Relaxed structures: P63/mmc TaS2(0001) on P63mc MoN(11-20)

6 cells of TaS2(0001) on 1 of MoN(11-20), with [1-100] along [0001]; the film is strained by −0.4% and −2.0% in the plane and +1.1% along its normal. The learned potential PET-MAD placed the film on the substrate, for up to three pairs of terminations. DFT then relaxed up to 6 Å on each side of the interface, with the rest of the substrate held and the rest of the film rigid, and the same atoms of each slab alone.

The slab of P63mc MoN(11-20) alone (40 Mo and 40 N atoms), relaxed in r2SCAN+rVV10:
80
Lattice="5.6371 0 0 0 9.9304 0 0 0 25.92" pbc="T T F"
N 4.188 1.51 6.546
N 1.422 3.438 6.542
N 4.241 6.485 6.543
N 1.374 8.415 6.544
Mo 2.816 0.001 6.769
Mo 2.813 4.908 6.751
Mo 5.632 5.018 6.752
Mo 5.632 9.921 6.769
Mo 0.012 2.472 7.638
Mo 2.829 7.449 7.639
N 1.403 0.863 7.975
Mo 2.821 2.507 8.009
N 4.281 4.103 7.961
N 1.462 5.819 7.963
Mo 0.002 7.42 8.009
N 4.22 9.058 7.975
Mo 2.832 0.026 9.422
N 4.295 1.666 9.36
N 1.28 3.292 9.357
Mo 2.81 4.859 9.413
Mo 5.629 5.065 9.409
N 4.1 6.632 9.358
N 1.475 8.258 9.358
Mo 0.014 9.899 9.418
Mo 2.818 2.522 10.672
Mo 5.636 7.405 10.671
N 1.448 0.816 10.829
N 4.256 4.137 10.816
N 1.436 5.791 10.815
N 4.27 9.112 10.83
Mo 5.636 2.422 10.916
Mo 2.818 7.509 10.916
Mo 0.01 0.134 12.256
N 4.097 1.655 12.256
N 1.456 3.312 12.256
Mo 2.793 4.965 12.256
Mo 5.612 4.965 12.256
N 4.275 6.619 12.256
N 1.278 8.275 12.256
Mo 2.828 9.797 12.256
Mo 0.01 2.416 13.574
Mo 2.828 7.515 13.574
N 1.456 0.827 13.691
N 4.275 4.138 13.688
N 1.456 5.792 13.688
N 4.275 9.104 13.691
Mo 2.828 2.549 13.805
Mo 0.01 7.381 13.805
Mo 5.608 0.03 15.082
N 4.247 1.653 15.099
N 1.27 3.299 15.123
Mo 2.826 4.824 15.111
Mo 0.008 5.106 15.115
N 4.089 6.631 15.122
N 1.428 8.276 15.099
Mo 2.789 9.899 15.088
N 1.474 0.806 16.541
Mo 2.842 2.552 16.477
N 4.314 4.13 16.53
N 1.499 5.801 16.53
Mo 0.024 7.378 16.477
N 4.296 9.125 16.542
Mo 0.019 2.349 16.605
Mo 2.838 7.582 16.604
N 1.355 3.345 17.947
N 4.173 6.586 17.947
N 4.119 1.618 17.99
Mo 2.848 4.903 18.026
Mo 0.03 5.026 18.018
N 1.3 8.312 17.99
Mo 0.032 0.082 18.079
Mo 2.851 9.848 18.076
Mo 0.089 2.346 19.169
Mo 2.913 2.699 19.195
Mo 0.097 7.229 19.194
Mo 2.91 7.585 19.168
N 1.515 0.947 19.282
N 4.331 4.038 19.309
N 1.513 5.892 19.311
N 4.335 8.983 19.283

The slab of P63mc MoN(11-20) alone (40 Mo and 40 N atoms), relaxed in r2SCAN+rVV10:
80
Lattice="5.6371 0 0 0 9.9304 0 0 0 25.92" pbc="T T F"
N 1.451 0.957 6.542
N 4.266 8.97 6.546
N 4.27 3.988 6.554
N 1.453 5.939 6.551
Mo 0.028 2.392 6.742
Mo 2.85 7.53 6.743
Mo 2.852 2.537 6.769
Mo 0.032 7.383 6.769
Mo 5.631 0.042 7.84
Mo 2.825 4.908 7.849
Mo 2.812 9.88 7.839
Mo 0.007 5.015 7.859
N 4.185 1.625 7.983
N 1.34 3.333 7.964
N 4.16 6.589 7.965
N 1.365 8.297 7.983
N 4.279 4.144 9.345
N 1.462 5.778 9.343
N 1.481 0.824 9.362
Mo 2.813 2.588 9.381
Mo 5.631 7.337 9.379
N 4.299 9.098 9.363
Mo 5.635 2.415 9.459
Mo 2.814 7.512 9.462
Mo 0.008 5.019 10.75
Mo 0.005 0.136 10.788
N 4.102 1.655 10.815
N 1.415 3.314 10.818
Mo 2.827 4.908 10.755
N 4.237 6.616 10.819
N 1.282 8.272 10.813
Mo 2.825 9.794 10.79
Mo 0.01 2.416 12.123
Mo 2.828 7.515 12.123
N 1.456 0.827 12.24
N 4.275 4.138 12.238
N 1.456 5.792 12.238
N 4.275 9.104 12.24
Mo 2.828 2.549 12.355
Mo 0.01 7.381 12.355
Mo 2.793 0 13.672
Mo 5.612 0 13.672
N 4.275 1.654 13.672
N 1.278 3.31 13.672
Mo 2.828 4.832 13.672
Mo 0.01 5.099 13.672
N 4.097 6.62 13.672
N 1.456 8.277 13.672
Mo 2.833 2.567 15.013
Mo 0.014 7.362 15.014
N 1.458 0.813 15.107
N 4.294 4.153 15.104
N 1.477 5.778 15.104
N 4.277 9.117 15.107
Mo 0.008 2.398 15.247
Mo 2.826 7.533 15.246
Mo 5.624 0.123 16.541
N 1.425 3.308 16.542
Mo 2.807 4.903 16.541
Mo 5.626 5.027 16.539
N 4.244 6.622 16.542
Mo 2.805 9.808 16.542
N 4.087 1.657 16.558
N 1.268 8.273 16.558
Mo 5.624 2.448 17.922
Mo 2.806 7.482 17.921
N 1.491 0.871 17.976
N 4.288 4.095 17.956
N 1.47 5.835 17.956
N 4.309 9.059 17.976
Mo 2.819 2.538 18.179
Mo 0.001 7.392 18.18
Mo 5.516 0.174 19.152
Mo 2.752 4.814 19.184
Mo 5.57 5.116 19.184
Mo 2.698 9.757 19.152
N 4.14 1.531 19.344
N 1.325 3.43 19.305
N 4.144 6.501 19.305
N 1.322 8.399 19.344

The slab of P63mc MoN(11-20) alone (40 Mo and 40 N atoms), relaxed in r2SCAN+rVV10:
80
Lattice="5.6371 0 0 0 9.9304 0 0 0 28" pbc="T T F"
N 1.451 5.931 6.995
N 4.244 8.988 6.965
Mo 0.034 7.427 7.124
Mo 2.841 7.53 7.106
N 4.201 6.532 8.241
N 1.401 8.34 8.302
N 4.222 1.556 8.402
N 1.36 3.403 8.385
Mo 2.744 4.979 8.421
Mo 0.107 5.057 8.376
Mo 2.912 9.85 8.408
Mo 5.545 9.87 8.381
Mo 2.823 2.545 9.443
N 1.436 0.856 9.621
N 4.265 4.109 9.626
Mo 5.629 7.415 9.684
Mo 0.004 2.451 9.792
N 1.425 5.812 9.761
Mo 2.812 7.473 9.778
N 4.272 9.074 9.761
Mo 0.014 0.14 11.132
N 4.104 1.669 11.143
N 1.484 3.274 11.134
Mo 0.006 4.882 11.124
Mo 2.849 4.931 11.123
N 4.284 6.603 11.141
N 1.295 8.276 11.143
Mo 2.81 9.84 11.159
Mo 0.01 2.416 12.457
Mo 2.828 7.515 12.457
N 1.456 0.827 12.574
N 4.275 4.138 12.571
N 1.456 5.792 12.571
N 4.275 9.104 12.574
Mo 2.828 2.549 12.688
Mo 0.01 7.381 12.688
Mo 2.793 0 14.006
Mo 5.612 0 14.006
N 4.275 1.654 14.006
N 1.278 3.31 14.006
Mo 2.828 4.832 14.006
Mo 0.01 5.099 14.006
N 4.097 6.62 14.006
N 1.456 8.277 14.006
Mo 2.828 2.549 15.324
Mo 0.01 7.381 15.324
N 1.456 0.827 15.438
N 4.275 4.138 15.441
N 1.456 5.792 15.441
N 4.275 9.104 15.438
Mo 2.826 7.546 15.521
Mo 0.006 2.417 15.571
Mo 5.613 4.956 16.842
Mo 0.01 0.136 16.902
N 4.096 1.654 16.857
N 1.452 3.291 16.862
Mo 2.796 4.9 16.894
N 4.245 6.604 16.86
N 1.283 8.279 16.871
Mo 2.811 9.816 16.855
Mo 5.621 2.442 18.219
N 1.426 5.813 18.247
N 4.297 4.143 18.345
Mo 2.836 7.489 18.256
N 4.277 9.072 18.252
N 1.459 0.877 18.36
Mo 2.812 2.614 18.446
Mo 0.006 7.389 18.364
Mo 5.548 0.014 19.606
N 4.178 1.58 19.577
N 1.34 3.397 19.601
Mo 2.756 4.917 19.582
Mo 2.876 9.859 19.617
Mo 0.082 5.121 19.676
N 1.352 8.371 19.704
N 4.146 6.52 19.81
Mo 0.112 7.382 20.926
Mo 2.879 7.684 20.927
N 1.469 5.928 21
N 4.276 9.005 21.038
